Relaxed surfaces of Bi6O8S (R-3)

Miller indices refer to the conventional cell with roughly a = 6.9 Å, c = 20.3 Å. A slab's termination, or an adsorbate's site, needn't be the most stable one. Unless it was free, the lattice is the bulk crystal's, which may come from another functional.

A (0001) slab (24 Bi, 32 O and 4 S atoms), relaxed in r2SCAN:
60
Lattice="6.8855 0 0 0 11.926 0 0 0 28.1179" pbc="T T F"
S 0.013 11.89 7.468
O 3.468 1.884 8.745
Bi 1.237 1.875 9.113
O 0.016 8.033 9.082
Bi 4.725 0.038 9.153
Bi 4.566 3.69 9.213
Bi 1.025 6.103 9.226
Bi 1.132 10.027 9.22
Bi 4.728 7.946 9.278
O 5.327 6.022 9.819
O 2.661 4.336 9.852
O 5.883 1.628 10.001
O 2.519 7.369 9.995
O 1.774 0.095 10.109
O 6.133 10.376 10.135
O 0.709 5.495 11.223
O 4.796 3.658 11.342
O 4.554 8.461 11.328
O 1.414 2.294 11.392
O 4.278 0.084 11.469
O 1.474 9.719 11.481
Bi 2.458 3.975 12.049
Bi 2.311 0.354 12.223
Bi 5.495 1.824 12.222
Bi 5.788 5.965 12.176
Bi 2.324 7.95 12.172
Bi 6.031 9.754 12.228
O 0.016 7.794 12.757
O 3.5 2.081 13.129
S 6.86 4.216 13.994
S 3.469 9.698 14.124
O 6.829 11.833 14.989
O 3.427 6.12 15.361
Bi 4.833 0.163 15.896
Bi 1.132 1.634 15.895
Bi 4.297 4.159 15.89
Bi 1.119 5.963 15.946
Bi 4.54 7.948 15.942
Bi 0.985 9.939 16.069
O 6.05 1.903 16.649
O 1.969 4.195 16.637
O 2.029 11.619 16.726
O 5.774 5.453 16.79
O 5.533 10.255 16.776
O 2.734 8.418 16.895
O 1.669 1.893 18.009
O 4.195 3.537 17.983
O 4.445 0.36 18.117
O 0.924 6.545 18.123
O 5.001 7.892 18.299
O 0.782 9.577 18.266
Bi 5.601 5.968 18.84
Bi 2.311 3.886 18.898
Bi 2.418 7.81 18.892
Bi 5.763 10.224 18.904
Bi 2.206 0.113 19.005
Bi 5.603 1.949 18.965
O 3.427 5.881 19.036
O 6.86 0.104 19.373
S 3.429 2.023 20.65
